Relaxed structures: Pm-3n Nb3Ge(100) on Pm-3m Sr3SnO(100)

1 cell of Nb3Ge(100) on 1 of Sr3SnO(100), with [001] along [010]; the film is strained by −0.1% and −0.1% in the plane and +0.2% along its normal. The learned potential PET-MAD placed the film on the substrate, for up to three pairs of terminations. DFT then relaxed up to 6 Å on each side of the interface, with the rest of the substrate held and the rest of the film rigid, and the same atoms of each slab alone.

The interface (5 Ge, 15 Nb, 3 O, 3 Sn and 9 Sr atoms), relaxed in r2SCAN+rVV10:
35
Lattice="5.1311 0 0 0 5.1311 0 0 0 40.32" pbc="T T F"
Sr 5.123 2.56 7.235
Sr 2.558 5.125 7.226
O 2.562 2.559 7.4
Sn 5.129 0 9.728
Sr 2.563 2.562 9.832
Sr 2.566 0 12.407
Sr 0 2.566 12.407
O 2.566 2.566 12.407
Sn 0 0 14.973
Sr 2.566 2.566 14.973
Sr 0.001 2.567 17.482
O 2.566 2.566 17.499
Sr 2.566 0.001 17.552
Sr 2.568 2.567 20.049
Sn 5.129 0.002 20.122
Nb 2.56 0.003 21.818
Nb 0 1.254 22.977
Nb 0.001 3.884 22.979
Ge 2.566 2.569 23.121
Nb 2.569 0.003 24.25
Ge 0.001 0.003 25.549
Nb 1.287 2.569 25.563
Nb 3.843 2.569 25.565
Nb 2.564 0.002 26.848
Nb 0.001 1.286 28.128
Ge 2.566 2.567 28.127
Nb 0 3.851 28.128
Nb 2.565 0.002 29.431
Ge 5.13 0.001 30.619
Nb 1.28 2.567 30.681
Nb 3.85 2.567 30.684
Nb 2.568 0.006 32.12
Nb 5.13 1.236 33.104
Ge 2.568 2.57 33.112
Nb 5.13 3.903 33.104

The strained slab of Pm-3n Nb3Ge(100) alone (5 Ge and 15 Nb atoms), relaxed in r2SCAN+rVV10:
20
Lattice="5.1311 0 0 0 5.1311 0 0 0 25.6" pbc="T T F"
Nb 2.562 0.002 7.15
Ge 2.564 2.569 8.333
Nb 5.13 1.253 8.421
Nb 5.129 3.887 8.422
Nb 2.565 0.005 9.554
Ge 5.13 0.005 10.944
Nb 1.278 2.571 10.892
Nb 3.852 2.57 10.891
Nb 2.565 0.005 12.193
Nb 0 1.289 13.473
Ge 2.565 2.57 13.472
Nb 5.13 3.854 13.472
Nb 2.564 0.004 14.776
Ge 5.129 0.003 15.964
Nb 1.279 2.57 16.026
Nb 3.849 2.569 16.029
Nb 2.567 0.008 17.465
Nb 5.129 1.239 18.448
Nb 5.129 3.906 18.449
Ge 2.567 2.572 18.457

The interface (5 Ge, 15 Nb, 3 O, 3 Sn and 9 Sr atoms), relaxed in r2SCAN+rVV10:
35
Lattice="5.1311 0 0 0 5.1311 0 0 0 40.32" pbc="T T F"
Sr 5.123 2.56 6.776
Sr 2.558 5.125 6.767
O 2.562 2.559 6.941
Sn 5.129 0 9.268
Sr 2.563 2.562 9.372
Sr 2.566 0 11.948
Sr 0 2.566 11.948
O 2.566 2.566 11.948
Sn 0 0 14.513
Sr 2.566 2.566 14.513
Sr 5.13 2.564 17.029
O 2.565 2.565 17.063
Sr 2.565 5.13 17.119
Sn 5.13 5.129 19.466
Sr 2.564 2.563 19.817
Nb 1.282 5.128 22.151
Nb 3.845 5.128 22.151
Ge 5.129 2.562 22.302
Nb 2.563 2.562 23.219
Nb 5.129 1.28 24.7
Nb 5.129 3.844 24.701
Ge 2.563 5.127 24.686
Nb 2.563 2.562 25.936
Ge 5.129 2.563 27.233
Nb 1.28 5.129 27.232
Nb 3.846 5.126 27.233
Nb 2.563 2.561 28.532
Ge 2.56 5.126 29.733
Nb 5.126 1.272 29.821
Nb 5.127 3.854 29.82
Nb 2.563 2.563 31.173
Nb 1.327 0 32.303
Nb 3.796 0 32.307
Ge 5.127 2.565 32.348
Nb 2.558 2.565 33.572

The strained slab of Pm-3n Nb3Ge(100) alone (5 Ge and 15 Nb atoms), relaxed in r2SCAN+rVV10:
20
Lattice="5.1311 0 0 0 5.1311 0 0 0 25.6" pbc="T T F"
Ge 5.126 2.56 7.092
Nb 1.339 5.126 7.128
Nb 3.782 5.125 7.127
Nb 2.56 2.56 8.107
Nb 5.126 1.281 9.572
Nb 5.125 3.839 9.572
Ge 2.56 5.125 9.62
Nb 2.56 2.559 10.826
Ge 5.126 2.56 12.123
Nb 1.277 5.126 12.121
Nb 3.843 5.124 12.122
Nb 2.56 2.558 13.422
Ge 2.557 5.124 14.623
Nb 5.123 1.27 14.711
Nb 5.124 3.852 14.71
Nb 2.56 2.561 16.063
Ge 5.124 2.563 17.237
Nb 1.324 5.129 17.193
Nb 3.792 5.129 17.197
Nb 2.555 2.562 18.462

The interface (5 Ge, 15 Nb, 3 O, 3 Sn and 9 Sr atoms), relaxed in r2SCAN+rVV10:
35
Lattice="5.1311 0 0 0 5.1311 0 0 0 40.32" pbc="T T F"
Sr 2.561 2.565 6.95
Sn 5.126 0.001 7.309
Sr 2.563 0.001 9.69
O 2.562 2.564 9.657
Sr 5.128 2.568 9.693
Sn 0 0 12.291
Sr 2.566 2.566 12.291
Sr 2.566 0 14.857
Sr 0 2.566 14.857
O 2.566 2.566 14.857
Sr 2.568 2.564 17.384
Sn 0.002 5.129 17.456
Sr 0.004 2.562 19.895
O 2.57 2.562 19.98
Sr 2.57 5.127 20.053
Nb 2.571 2.559 22.083
Nb 0.008 1.303 23.293
Nb 0.01 3.812 23.297
Ge 2.575 5.123 23.336
Nb 2.576 2.557 24.567
Nb 1.288 5.122 25.837
Nb 3.861 5.122 25.837
Ge 0.01 2.557 25.853
Nb 2.575 2.558 27.133
Nb 0.009 1.275 28.406
Nb 0.01 3.841 28.407
Ge 2.575 5.122 28.405
Nb 2.575 2.557 29.709
Ge 0.008 2.556 30.898
Nb 1.289 5.122 30.96
Nb 3.86 5.122 30.962
Nb 2.577 2.561 32.399
Nb 0.008 1.327 33.383
Nb 0.008 3.791 33.382
Ge 2.577 5.125 33.391
